Relaxed structures: EuSi2 on InAs(001)

The contact is strained to fit the semiconductor's face, in one or more orientations, and the learned potential PET-MAD chose the terminations. DFT then relaxed each cell, with the semiconductor's middle held.

A periodic cell with two interfaces (As16Eu16In14Si20), relaxed in r2SCAN:
66
Lattice="4.319 4.319 0 -4.319 4.319 0 -0.0176 -2.1759 45.6225" pbc="T T T"
In -2.16 2.16 0.763
In 2.159 2.159 0.763
As -2.159 4.319 2.29
As 2.159 4.319 2.29
In 0 0 3.817
In 0 4.319 3.817
As 0 2.159 5.344
As 0 6.478 5.344
In -2.142 2.161 6.892
In 2.142 2.161 6.893
As -2.162 4.319 8.477
As 2.162 4.32 8.477
In 0 -0.343 10.059
In 0 4.646 10.055
Eu -2.022 2.145 11.551
Eu 2.022 2.144 11.551
As -2.161 4.293 13.914
As 2.157 4.293 13.914
Eu -0.002 2.131 15.006
Eu -0.002 6.451 14.966
Si -2.162 4.29 16.26
Si 2.157 4.29 16.26
Si -2.168 2.131 17.329
Si 2.162 2.131 17.329
Eu -0.002 -0.026 18.525
Eu -0.002 4.292 18.525
Si -2.162 2.134 19.653
Si 2.159 2.134 19.653
Si -0.001 2.134 20.775
Si -0.001 6.453 20.778
Eu -2.161 4.294 21.935
Eu 2.158 4.294 21.935
Si -0.004 2.133 23.07
Si -0.003 6.452 23.071
Si -0.001 -0.026 24.204
Si -0.001 4.293 24.204
Eu -2.162 2.136 25.341
Eu 2.157 2.136 25.341
Si -0.001 -0.021 26.494
Si -0.001 4.298 26.494
Si -2.16 4.296 27.606
Si 2.158 4.295 27.606
Eu 0 2.137 28.732
Eu -0.004 6.456 28.732
Si -2.16 4.301 29.916
Si 2.159 4.289 29.916
Si -2.164 2.136 30.958
Si 2.156 2.136 30.99
Eu -0.001 -0.022 32.245
Eu -0.001 4.296 32.245
As -2.158 2.138 33.289
As 2.161 2.137 33.328
Eu -2.164 4.132 35.701
Eu 2.155 4.469 35.701
In 0.416 2.141 37.136
In 3.887 2.141 37.14
As -0.017 -0.017 38.698
As -0.017 4.298 38.698
In -2.177 4.303 40.278
In 2.142 4.303 40.278
As -2.177 2.143 41.805
As 2.142 2.143 41.805
In -0.018 2.143 43.332
In -0.018 6.462 43.332
As -0.018 -0.016 44.859
As -0.018 4.302 44.859
